Relaxed surfaces of BaYCuS3 (Cmcm)

Miller indices refer to the conventional cell with roughly a = 4.0 Å, b = 13.6 Å, c = 10.3 Å. A slab's termination, or an adsorbate's site, needn't be the most stable one. Unless it was free, the lattice is the bulk crystal's, which may come from another functional.

A (130) slab with O added as an adsorbate (6 Ba, 6 Cu, 1 O, 18 S and 6 Y atoms), relaxed in r2SCAN with the first 23 atoms held:
37
Lattice="9.0515 0 0 0 10.2413 0 0 0 24.2116" pbc="T T F"
Cu 5.297 2.56 7.191
S 3.029 2.56 7.293
Ba 8.948 2.56 7.302
S 6.361 0.635 7.55
S 6.361 4.486 7.55
Y 3.781 0.06 8.09
Y 3.781 5.061 8.09
S 1.104 5.708 8.169
S 1.104 9.654 8.169
S 4.361 7.681 8.326
Ba 7.607 7.681 8.288
Cu 2.068 7.681 8.916
Cu 2.711 2.56 9.679
S 0.402 2.56 10.31
Ba 6.342 2.56 10.289
S 3.718 0.696 10.655
S 3.718 4.425 10.655
Y 1.05 0 10.856
Y 1.05 5.121 10.856
S 7.434 5.816 11.057
S 7.434 9.546 11.057
S 1.699 7.681 11.402
Ba 4.81 7.681 11.423
Cu 8.436 7.692 12.026
Cu 0.112 2.575 12.719
S 6.891 2.64 13.292
S 0.96 0.589 13.547
Ba 3.628 2.565 13.467
Y 7.31 0.006 13.638
S 1.038 4.543 13.553
Y 7.417 5.184 13.609
S 4.82 5.713 14.147
O 5.225 0.532 14.317
S 4.57 9.236 14.335
Ba 2.081 7.43 14.421
S 8.124 7.709 14.433
Cu 5.919 7.594 14.582

A (130) slab with O added as an adsorbate (6 Ba, 6 Cu, 1 O, 18 S and 6 Y atoms), relaxed in r2SCAN with the first 23 atoms held:
37
Lattice="9.0515 0 0 0 10.2413 0 0 0 24.2116" pbc="T T F"
Cu 5.297 2.56 7.191
S 3.029 2.56 7.293
Ba 8.948 2.56 7.302
S 6.361 0.635 7.55
S 6.361 4.486 7.55
Y 3.781 0.06 8.09
Y 3.781 5.061 8.09
S 1.104 5.708 8.169
S 1.104 9.654 8.169
S 4.361 7.681 8.326
Ba 7.607 7.681 8.288
Cu 2.068 7.681 8.916
Cu 2.711 2.56 9.679
S 0.402 2.56 10.31
Ba 6.342 2.56 10.289
S 3.718 0.696 10.655
S 3.718 4.425 10.655
Y 1.05 0 10.856
Y 1.05 5.121 10.856
S 7.434 5.816 11.057
S 7.434 9.546 11.057
S 1.699 7.681 11.402
Ba 4.81 7.681 11.423
Cu 8.447 7.679 12.021
Cu 8.954 2.754 12.578
O 0.75 0.679 12.98
S 6.809 2.528 13.388
Ba 3.503 2.385 13.476
S 1.027 4.481 13.543
Y 7.375 5.163 13.622
Y 7.535 10.178 13.67
S 4.895 9.613 14.126
S 4.821 5.735 14.175
S 8.162 7.622 14.392
Ba 2.249 7.558 14.475
Cu 5.893 7.668 14.499
S 1.051 0.484 14.666

A (130) slab with O added as an adsorbate (6 Ba, 6 Cu, 1 O, 18 S and 6 Y atoms), relaxed in r2SCAN with the first 23 atoms held:
37
Lattice="9.0515 0 0 0 10.2413 0 0 0 24.2116" pbc="T T F"
Cu 5.297 2.56 7.191
S 3.029 2.56 7.293
Ba 8.948 2.56 7.302
S 6.361 0.635 7.55
S 6.361 4.486 7.55
Y 3.781 0.06 8.09
Y 3.781 5.061 8.09
S 1.104 5.708 8.169
S 1.104 9.654 8.169
S 4.361 7.681 8.326
Ba 7.607 7.681 8.288
Cu 2.068 7.681 8.916
Cu 2.711 2.56 9.679
S 0.402 2.56 10.31
Ba 6.342 2.56 10.289
S 3.718 0.696 10.655
S 3.718 4.425 10.655
Y 1.05 0 10.856
Y 1.05 5.121 10.856
S 7.434 5.816 11.057
S 7.434 9.546 11.057
S 1.699 7.681 11.402
Ba 4.81 7.681 11.423
Cu 8.448 7.685 12.016
Cu 0.019 2.569 12.816
S 6.777 2.585 13.404
Ba 3.521 2.707 13.42
S 0.972 0.597 13.545
S 0.986 4.551 13.542
Y 7.381 5.188 13.613
Y 7.339 10.185 13.665
S 4.563 9.868 13.799
S 4.775 5.845 14.196
Ba 2.168 7.679 14.409
S 8.211 7.659 14.398
Cu 5.999 7.54 14.763
O 5.69 9.526 15.047

A (130) slab with O added as an adsorbate (6 Ba, 6 Cu, 1 O, 18 S and 6 Y atoms), relaxed in r2SCAN with the first 23 atoms held:
37
Lattice="9.0515 0 0 0 10.2413 0 0 0 24.2116" pbc="T T F"
Cu 5.297 2.56 7.191
S 3.029 2.56 7.293
Ba 8.948 2.56 7.302
S 6.361 0.635 7.55
S 6.361 4.486 7.55
Y 3.781 0.06 8.09
Y 3.781 5.061 8.09
S 1.104 5.708 8.169
S 1.104 9.654 8.169
S 4.361 7.681 8.326
Ba 7.607 7.681 8.288
Cu 2.068 7.681 8.916
Cu 2.711 2.56 9.679
S 0.402 2.56 10.31
Ba 6.342 2.56 10.289
S 3.718 0.696 10.655
S 3.718 4.425 10.655
Y 1.05 0 10.856
Y 1.05 5.121 10.856
S 7.434 5.816 11.057
S 7.434 9.546 11.057
S 1.699 7.681 11.402
Ba 4.81 7.681 11.423
Cu 8.432 7.682 12.029
Cu 9.048 2.531 12.884
O 5.049 9.701 13.308
Ba 3.508 2.528 13.399
S 6.753 2.554 13.412
S 0.978 4.52 13.545
S 0.973 0.545 13.554
Y 7.349 5.171 13.607
Y 7.249 10.153 13.643
S 4.749 5.777 14.132
Ba 2.145 7.676 14.412
S 8.092 7.655 14.422
Cu 5.846 7.543 14.859
S 4.911 9.595 15.011

A (130) slab with O added as an adsorbate (6 Ba, 6 Cu, 1 O, 18 S and 6 Y atoms), relaxed in r2SCAN with the first 23 atoms held:
37
Lattice="9.0515 0 0 0 10.2413 0 0 0 24.2116" pbc="T T F"
Cu 5.297 2.56 7.191
S 3.029 2.56 7.293
Ba 8.948 2.56 7.302
S 6.361 0.635 7.55
S 6.361 4.486 7.55
Y 3.781 0.06 8.09
Y 3.781 5.061 8.09
S 1.104 5.708 8.169
S 1.104 9.654 8.169
S 4.361 7.681 8.326
Ba 7.607 7.681 8.288
Cu 2.068 7.681 8.916
Cu 2.711 2.56 9.679
S 0.402 2.56 10.31
Ba 6.342 2.56 10.289
S 3.718 0.696 10.655
S 3.718 4.425 10.655
Y 1.05 0 10.856
Y 1.05 5.121 10.856
S 7.434 5.816 11.057
S 7.434 9.546 11.057
S 1.699 7.681 11.402
Ba 4.81 7.681 11.423
Cu 8.444 7.663 12.019
Cu 0.066 2.53 12.709
S 6.849 2.472 13.239
Ba 3.612 2.646 13.53
S 0.971 4.487 13.539
S 1.039 0.576 13.559
Y 7.454 10.075 13.646
Y 7.312 5.137 13.701
S 4.704 5.865 14.057
S 4.864 9.674 14.229
S 8.129 7.611 14.44
Ba 2.217 7.779 14.411
Cu 5.858 7.707 14.533
O 6.567 3.255 14.659

A (130) slab with CO added as an adsorbate (6 Ba, 1 C, 6 Cu, 1 O, 18 S and 6 Y atoms), relaxed in r2SCAN with the first 23 atoms held:
38
Lattice="9.0515 0 0 0 10.2413 0 0 0 24.2116" pbc="T T F"
Cu 5.297 2.56 7.191
S 3.029 2.56 7.293
Ba 8.948 2.56 7.302
S 6.361 0.635 7.55
S 6.361 4.486 7.55
Y 3.781 0.06 8.09
Y 3.781 5.061 8.09
S 1.104 5.708 8.169
S 1.104 9.654 8.169
S 4.361 7.681 8.326
Ba 7.607 7.681 8.288
Cu 2.068 7.681 8.916
Cu 2.711 2.56 9.679
S 0.402 2.56 10.31
Ba 6.342 2.56 10.289
S 3.718 0.696 10.655
S 3.718 4.425 10.655
Y 1.05 0 10.856
Y 1.05 5.121 10.856
S 7.434 5.816 11.057
S 7.434 9.546 11.057
S 1.699 7.681 11.402
Ba 4.81 7.681 11.423
Cu 8.43 7.681 12.033
Cu 0.006 2.56 12.833
Ba 3.522 2.559 13.418
S 6.767 2.561 13.399
S 0.979 0.583 13.546
S 0.98 4.537 13.546
Y 7.35 5.189 13.605
Y 7.348 10.174 13.605
S 4.786 5.816 14.084
S 4.784 9.552 14.083
Ba 2.163 7.682 14.399
S 8.087 7.682 14.399
Cu 5.76 7.682 15.111
C 5.722 7.706 16.926
O 5.627 7.734 18.064

A (130) slab with CO added as an adsorbate (6 Ba, 1 C, 6 Cu, 1 O, 18 S and 6 Y atoms), relaxed in r2SCAN with the first 23 atoms held:
38
Lattice="9.0515 0 0 0 10.2413 0 0 0 24.2116" pbc="T T F"
Cu 5.297 2.56 7.191
S 3.029 2.56 7.293
Ba 8.948 2.56 7.302
S 6.361 0.635 7.55
S 6.361 4.486 7.55
Y 3.781 0.06 8.09
Y 3.781 5.061 8.09
S 1.104 5.708 8.169
S 1.104 9.654 8.169
S 4.361 7.681 8.326
Ba 7.607 7.681 8.288
Cu 2.068 7.681 8.916
Cu 2.711 2.56 9.679
S 0.402 2.56 10.31
Ba 6.342 2.56 10.289
S 3.718 0.696 10.655
S 3.718 4.425 10.655
Y 1.05 0 10.856
Y 1.05 5.121 10.856
S 7.434 5.816 11.057
S 7.434 9.546 11.057
S 1.699 7.681 11.402
Ba 4.81 7.681 11.423
Cu 8.432 7.674 12.042
Cu 0.028 2.562 12.812
Ba 3.537 2.55 13.411
S 6.786 2.557 13.385
S 0.997 0.587 13.545
S 1.011 4.529 13.545
Y 7.37 10.186 13.617
Y 7.388 5.169 13.666
S 4.779 5.761 14.19
S 4.791 9.603 14.163
Ba 2.196 7.699 14.407
S 8.125 7.701 14.428
Cu 5.858 7.677 14.53
C 7.009 4.937 16.249
O 6.724 4.91 17.341

A (130) slab with CO added as an adsorbate (6 Ba, 1 C, 6 Cu, 1 O, 18 S and 6 Y atoms), relaxed in r2SCAN with the first 23 atoms held:
38
Lattice="9.0515 0 0 0 10.2413 0 0 0 24.2116" pbc="T T F"
Cu 5.297 2.56 7.191
S 3.029 2.56 7.293
Ba 8.948 2.56 7.302
S 6.361 0.635 7.55
S 6.361 4.486 7.55
Y 3.781 0.06 8.09
Y 3.781 5.061 8.09
S 1.104 5.708 8.169
S 1.104 9.654 8.169
S 4.361 7.681 8.326
Ba 7.607 7.681 8.288
Cu 2.068 7.681 8.916
Cu 2.711 2.56 9.679
S 0.402 2.56 10.31
Ba 6.342 2.56 10.289
S 3.718 0.696 10.655
S 3.718 4.425 10.655
Y 1.05 0 10.856
Y 1.05 5.121 10.856
S 7.434 5.816 11.057
S 7.434 9.546 11.057
S 1.699 7.681 11.402
Ba 4.81 7.681 11.423
Cu 8.442 7.681 12.029
Cu 0.03 2.561 12.8
Ba 3.54 2.561 13.42
S 6.79 2.561 13.384
S 0.998 0.59 13.544
S 0.998 4.531 13.544
Y 7.378 5.177 13.619
Y 7.378 10.186 13.619
S 4.798 5.744 14.166
S 4.798 9.619 14.167
Ba 2.203 7.681 14.442
S 8.111 7.681 14.415
Cu 5.838 7.682 14.53
C 4.064 7.684 16.961
O 4.864 7.685 17.758

A (130) slab (6 Ba, 6 Cu, 18 S and 6 Y atoms), relaxed in r2SCAN with the first 23 atoms held:
36
Lattice="9.0515 0 0 0 10.2413 0 0 0 24.2116" pbc="T T F"
Cu 5.297 2.56 7.191
S 3.029 2.56 7.293
Ba 8.948 2.56 7.302
S 6.361 0.635 7.55
S 6.361 4.486 7.55
Y 3.781 0.06 8.09
Y 3.781 5.061 8.09
S 1.104 5.708 8.169
S 1.104 9.654 8.169
S 4.361 7.681 8.326
Ba 7.607 7.681 8.288
Cu 2.068 7.681 8.916
Cu 2.711 2.56 9.679
S 0.402 2.56 10.31
Ba 6.342 2.56 10.289
S 3.718 0.696 10.655
S 3.718 4.425 10.655
Y 1.05 0 10.856
Y 1.05 5.121 10.856
S 7.434 5.816 11.057
S 7.434 9.546 11.057
S 1.699 7.681 11.402
Ba 4.81 7.681 11.423
Cu 8.44 7.681 12.035
Cu 0.033 2.56 12.798
Ba 3.543 2.561 13.425
S 6.791 2.56 13.384
S 0.997 0.588 13.544
S 0.997 4.533 13.544
Y 7.373 5.18 13.621
Y 7.373 10.182 13.621
S 4.793 5.755 14.167
S 4.793 9.607 14.167
Ba 2.204 7.681 14.408
S 8.125 7.681 14.417
Cu 5.855 7.681 14.519
